Relaxed structures from a DFT study of the rock-salt TiN(001) / fcc Ir(111) junction

They can include metastable forms and reference structures, such as a clean host or a free molecule. Learned potentials proposed many of the starting structures, and made any amorphous part.

One of the parted halves (55 N and 55 Ti atoms), relaxed in r2SCAN with the first 44 atoms held:
110
Lattice="9.6331 0 0 -2.9276 10.4292 0 0 0 33" pbc="T T F"
N 0 0 6.5
Ti 4.817 0 6.5
Ti 1.923 0.948 6.5
N 6.74 0.948 6.5
N 3.846 1.896 6.5
Ti 8.663 1.896 6.5
N 0.953 2.844 6.5
Ti 5.77 2.844 6.5
Ti 2.876 3.792 6.5
N 7.693 3.792 6.5
Ti -0.017 4.741 6.5
N 4.799 4.741 6.5
N 1.906 5.689 6.5
Ti 6.723 5.689 6.5
N -0.987 6.637 6.5
Ti 3.829 6.637 6.5
Ti 0.936 7.585 6.5
N 5.752 7.585 6.5
Ti -1.957 8.533 6.5
N 2.859 8.533 6.5
N -0.034 9.481 6.5
Ti 4.782 9.481 6.5
Ti 0 0 8.607
N 4.817 0 8.607
N 1.923 0.948 8.607
Ti 6.74 0.948 8.607
Ti 3.846 1.896 8.607
N 8.663 1.896 8.607
Ti 0.953 2.844 8.607
N 5.77 2.844 8.607
N 2.876 3.792 8.607
Ti 7.693 3.792 8.607
N -0.017 4.741 8.607
Ti 4.799 4.741 8.607
Ti 1.906 5.689 8.607
N 6.723 5.689 8.607
Ti -0.987 6.637 8.607
N 3.829 6.637 8.607
N 0.936 7.585 8.607
Ti 5.752 7.585 8.607
N -1.957 8.533 8.607
Ti 2.859 8.533 8.607
Ti -0.034 9.481 8.607
N 4.782 9.481 8.607
N 0 0 10.709
Ti 4.816 0 10.736
Ti 1.923 0.948 10.736
N 6.74 0.948 10.709
N 3.846 1.896 10.709
Ti 8.663 1.896 10.736
N 0.953 2.844 10.709
Ti 5.769 2.844 10.736
Ti 2.876 3.793 10.736
N 7.693 3.792 10.709
Ti -0.017 4.74 10.736
N 4.799 4.741 10.709
N 1.906 5.689 10.709
Ti 6.723 5.689 10.736
N -0.987 6.637 10.709
Ti 3.829 6.637 10.736
Ti 0.936 7.585 10.736
N 5.753 7.585 10.709
Ti -1.957 8.533 10.736
N 2.859 8.533 10.709
N -0.034 9.481 10.709
Ti 4.782 9.481 10.736
Ti 0 0 12.82
N 4.817 0 12.831
N 1.923 0.948 12.831
Ti 6.739 0.948 12.819
Ti 3.846 1.896 12.82
N 8.663 1.896 12.831
Ti 0.953 2.844 12.82
N 5.77 2.844 12.831
N 2.876 3.793 12.831
Ti 7.693 3.793 12.82
N -0.017 4.741 12.831
Ti 4.8 4.741 12.82
Ti 1.906 5.689 12.82
N 6.722 5.689 12.831
Ti -0.988 6.636 12.82
N 3.829 6.637 12.831
N 0.936 7.585 12.831
Ti 5.752 7.585 12.82
N -1.957 8.533 12.831
Ti 2.859 8.533 12.819
Ti -0.034 9.481 12.82
N 4.782 9.481 12.831
Ti 4.816 0 14.814
Ti 1.923 0.948 14.815
Ti 8.663 1.896 14.815
Ti 5.769 2.844 14.814
Ti 2.877 3.793 14.815
Ti -0.017 4.741 14.815
Ti 6.722 5.689 14.815
Ti 3.829 6.637 14.815
Ti 0.936 7.585 14.815
Ti -1.957 8.533 14.815
Ti 4.782 9.481 14.814
N 0 0 14.978
N 6.74 0.948 14.978
N 3.846 1.897 14.978
N 0.953 2.844 14.979
N 7.693 3.792 14.978
N 4.799 4.741 14.978
N 1.906 5.689 14.979
N -0.987 6.637 14.979
N 5.753 7.585 14.978
N 2.859 8.533 14.979
N -0.034 9.481 14.979

One of the parted halves (80 Ir atoms), relaxed in r2SCAN with the first 32 atoms held:
80
Lattice="9.6331 0 0 -2.9276 10.4292 0 0 0 33" pbc="T T F"
Ir 7.65 0.08 24.178
Ir 5.058 0.732 24.178
Ir 2.467 1.384 24.178
Ir -0.124 2.035 24.178
Ir 6.918 2.687 24.178
Ir 4.326 3.339 24.178
Ir 1.735 3.991 24.178
Ir -0.856 4.643 24.178
Ir 6.186 5.295 24.178
Ir 3.594 5.946 24.178
Ir 1.003 6.598 24.178
Ir -1.588 7.25 24.178
Ir 5.454 7.902 24.178
Ir 2.863 8.554 24.178
Ir 0.271 9.205 24.178
Ir -2.32 9.857 24.178
Ir 9.136 0.52 26.409
Ir 6.545 1.172 26.409
Ir 3.954 1.824 26.409
Ir 1.362 2.475 26.409
Ir 8.404 3.127 26.409
Ir 5.813 3.779 26.409
Ir 3.222 4.431 26.409
Ir 0.63 5.083 26.409
Ir 7.672 5.735 26.409
Ir 5.081 6.386 26.409
Ir 2.49 7.038 26.409
Ir -0.102 7.69 26.409
Ir 6.94 8.342 26.409
Ir 4.349 8.994 26.409
Ir 1.758 9.645 26.409
Ir -0.833 10.297 26.409
Ir 7.64 0.063 17.545
Ir 5.049 0.715 17.545
Ir 2.458 1.366 17.545
Ir -0.133 2.018 17.545
Ir 6.908 2.67 17.545
Ir 4.317 3.322 17.545
Ir 1.726 3.974 17.545
Ir -0.866 4.625 17.545
Ir 6.176 5.277 17.545
Ir 3.585 5.929 17.545
Ir 0.994 6.581 17.545
Ir -1.597 7.233 17.545
Ir 5.444 7.884 17.545
Ir 2.853 8.536 17.545
Ir 0.262 9.188 17.545
Ir -2.329 9.84 17.545
Ir 9.128 0.504 19.731
Ir 6.537 1.156 19.731
Ir 3.946 1.808 19.731
Ir 1.354 2.46 19.731
Ir 8.396 3.112 19.731
Ir 5.805 3.764 19.731
Ir 3.213 4.415 19.731
Ir 0.622 5.067 19.731
Ir 7.664 5.719 19.731
Ir 5.073 6.371 19.731
Ir 2.482 7.023 19.731
Ir -0.11 7.674 19.731
Ir 6.932 8.326 19.731
Ir 4.341 8.978 19.731
Ir 1.75 9.63 19.731
Ir -0.841 10.282 19.731
Ir 3.572 0.292 21.958
Ir 0.981 0.944 21.959
Ir 8.023 1.596 21.958
Ir 5.432 2.248 21.958
Ir 2.84 2.9 21.958
Ir 0.249 3.551 21.958
Ir 7.291 4.203 21.958
Ir 4.7 4.855 21.958
Ir 2.108 5.507 21.958
Ir -0.483 6.159 21.958
Ir 6.559 6.81 21.958
Ir 3.968 7.462 21.958
Ir 1.376 8.114 21.958
Ir -1.215 8.766 21.959
Ir 5.827 9.418 21.958
Ir 3.236 10.07 21.958
